Relaxed structures: P4/nmm LaOF(001) on P63/mmc MoSe2(0001)

3 cells of LaOF(001) on 5 of MoSe2(0001), with [110] along [1-100]; the film is strained by −0.1% and −3.9% in the plane and +1.7% along its normal. The learned potential PET-MAD placed the film on the substrate, for up to three pairs of terminations. DFT then relaxed up to 6 Å on each side of the interface, with the rest of the substrate held and the rest of the film rigid, and the same atoms of each slab alone.

The interface (24 F, 24 La, 20 Mo, 24 O and 40 Se atoms), relaxed in r2SCAN+rVV10:
132
Lattice="0 5.733 0 -8.2749 -2.8665 0 0 0 61.44" pbc="T T F"
Se -6.615 -1.911 6.616
Se -8.27 0.955 6.616
Se -4.96 0.955 6.616
Se -1.65 0.955 6.616
Se -3.305 3.822 6.616
Mo -8.272 -0.956 8.27
Mo -4.962 -0.956 8.27
Mo -6.617 1.91 8.27
Mo -3.307 1.91 8.27
Mo -1.652 4.777 8.27
Se -6.617 -1.912 9.919
Se -8.273 0.954 9.919
Se -4.963 0.954 9.919
Se -1.653 0.954 9.919
Se -3.308 3.821 9.919
Se -4.965 -0.956 13.204
Se -6.62 1.911 13.204
Se -3.31 1.911 13.204
Se 0 1.911 13.204
Se -1.655 4.777 13.204
Mo -6.62 -1.911 14.864
Mo -4.965 0.956 14.864
Mo -1.655 0.956 14.864
Mo -3.31 3.822 14.864
Mo 0 3.822 14.864
Se -4.965 -0.956 16.523
Se -6.62 1.911 16.523
Se -3.31 1.911 16.523
Se 0 1.911 16.523
Se -1.655 4.777 16.523
Se -6.62 -1.911 19.767
Se -4.965 0.956 19.767
Se -1.655 0.956 19.767
Se -3.31 3.822 19.767
Se 0 3.822 19.767
Mo -4.965 -0.956 21.426
Mo -6.62 1.911 21.426
Mo -3.31 1.911 21.426
Mo 0 1.911 21.426
Mo -1.655 4.777 21.426
Se -6.62 -1.911 23.086
Se -4.965 0.956 23.086
Se -1.655 0.956 23.086
Se -3.31 3.822 23.086
Se 0 3.822 23.086
Se -4.964 -0.948 26.304
Se -6.616 1.918 26.304
Se -3.302 1.927 26.314
Se -0.004 1.927 26.314
Se -1.653 4.801 26.321
Mo -6.62 -1.904 27.96
Mo -8.268 0.973 27.968
Mo -4.961 0.963 27.96
Mo -1.653 0.979 27.982
Mo -3.313 3.84 27.967
Se -4.98 -0.952 29.62
Se -8.259 -0.93 29.617
Se -6.6 1.915 29.62
Se -3.321 1.936 29.617
Se -1.653 4.791 29.627
F -7.733 -2.623 32.087
F -3.837 0.242 32.087
F -1.648 2.475 32.325
La -7.311 -0.347 33.168
La -1.647 -0.164 33.179
La -4.257 2.519 33.167
O -5.789 -1.717 34.308
O -5.78 1.149 34.309
O -3.035 4.057 34.436
O -0.259 4.057 34.435
O -3.024 1.204 34.567
O -0.269 1.204 34.567
La -4.442 -0.276 35.678
La -7.127 2.591 35.678
La -1.647 2.658 35.785
F -5.784 -1.677 37.38
F -5.785 1.189 37.381
F -3.026 1.189 37.38
F -0.268 1.189 37.381
F -3.026 4.056 37.381
F -0.267 4.056 37.38
La -7.163 -0.244 39.045
La -1.647 -0.244 39.045
La -4.405 2.622 39.045
O -5.783 -1.678 40.328
O -5.785 1.189 40.328
O -3.025 1.189 40.328
O -0.268 1.189 40.328
O -3.027 4.056 40.328
O -0.267 4.055 40.328
La -4.405 -0.244 41.611
La -7.164 2.623 41.611
La -1.647 2.623 41.611
F -5.784 -1.677 43.276
F -5.785 1.189 43.276
F -3.026 1.189 43.276
F -0.268 1.189 43.276
F -3.026 4.056 43.276
F -0.267 4.056 43.276
La -7.163 -0.244 44.94
La -1.647 -0.244 44.94
La -4.405 2.622 44.94
O -5.783 -1.678 46.224
O -5.785 1.189 46.223
O -3.025 1.189 46.224
O -0.268 1.189 46.223
O -3.027 4.056 46.223
O -0.267 4.055 46.224
La -4.405 -0.244 47.506
La -7.164 2.623 47.506
La -1.647 2.623 47.506
F -5.784 -1.677 49.17
F -5.785 1.189 49.172
F -3.026 1.189 49.17
F -0.268 1.189 49.172
F -3.026 4.056 49.172
F -0.267 4.056 49.17
La -7.165 -0.243 50.848
La -1.649 -0.243 50.848
La -4.407 2.624 50.848
O -5.781 -1.674 52.025
O -3.023 1.192 52.025
O -0.265 4.059 52.025
O -5.783 1.192 52.241
O -0.267 1.192 52.241
O -3.025 4.059 52.241
La -4.408 -0.244 53.438
La -7.166 2.623 53.438
La -1.65 2.623 53.438
F -5.809 -1.65 54.816
F -3.051 1.216 54.816
F -0.293 4.083 54.816

The strained slab of P4/nmm LaOF(001) alone (24 F, 24 La and 24 O atoms), relaxed in r2SCAN+rVV10:
72
Lattice="0 5.733 0 -8.2749 -2.8665 0 0 0 35.84" pbc="T T F"
F -7.761 -2.526 6.524
F -3.809 0.336 6.527
F -1.651 2.512 6.843
La -7.319 -0.335 7.676
La -1.647 -0.118 7.66
La -4.246 2.531 7.676
O -5.792 -1.698 8.814
O -5.776 1.169 8.814
O -3.035 4.09 8.935
O -0.258 4.09 8.933
O -3.02 1.226 9.073
O -0.273 1.226 9.072
La -4.44 -0.254 10.184
La -7.127 2.612 10.184
La -1.646 2.692 10.286
F -5.784 -1.648 11.887
F -5.785 1.218 11.889
F -3.026 1.219 11.887
F -0.268 1.218 11.889
F -3.026 4.085 11.889
F -0.267 4.085 11.887
La -7.163 -0.215 13.552
La -1.647 -0.215 13.552
La -4.405 2.651 13.552
O -5.783 -1.649 14.835
O -5.785 1.218 14.835
O -3.025 1.218 14.835
O -0.268 1.218 14.835
O -3.026 4.085 14.835
O -0.267 4.084 14.835
La -4.405 -0.214 16.119
La -7.163 2.652 16.119
La -1.647 2.652 16.119
F -5.784 -1.648 17.782
F -5.785 1.218 17.784
F -3.026 1.219 17.782
F -0.268 1.218 17.784
F -3.026 4.085 17.784
F -0.267 4.085 17.782
La -7.163 -0.215 19.447
La -1.647 -0.215 19.447
La -4.405 2.651 19.447
O -5.783 -1.649 20.73
O -5.785 1.218 20.73
O -3.025 1.218 20.73
O -0.268 1.218 20.73
O -3.026 4.085 20.73
O -0.267 4.084 20.73
La -4.405 -0.214 22.014
La -7.163 2.652 22.014
La -1.647 2.652 22.014
F -5.784 -1.648 23.677
F -5.785 1.218 23.678
F -3.026 1.219 23.677
F -0.268 1.218 23.678
F -3.026 4.085 23.678
F -0.267 4.085 23.677
La -7.165 -0.214 25.355
La -1.649 -0.214 25.355
La -4.407 2.653 25.355
O -5.781 -1.645 26.532
O -3.023 1.222 26.532
O -0.265 4.088 26.532
O -5.783 1.222 26.749
O -0.267 1.222 26.749
O -3.025 4.088 26.749
La -4.408 -0.215 27.945
La -7.166 2.652 27.945
La -1.649 2.652 27.945
F -5.809 -1.621 29.323
F -3.051 1.246 29.323
F -0.293 4.112 29.323
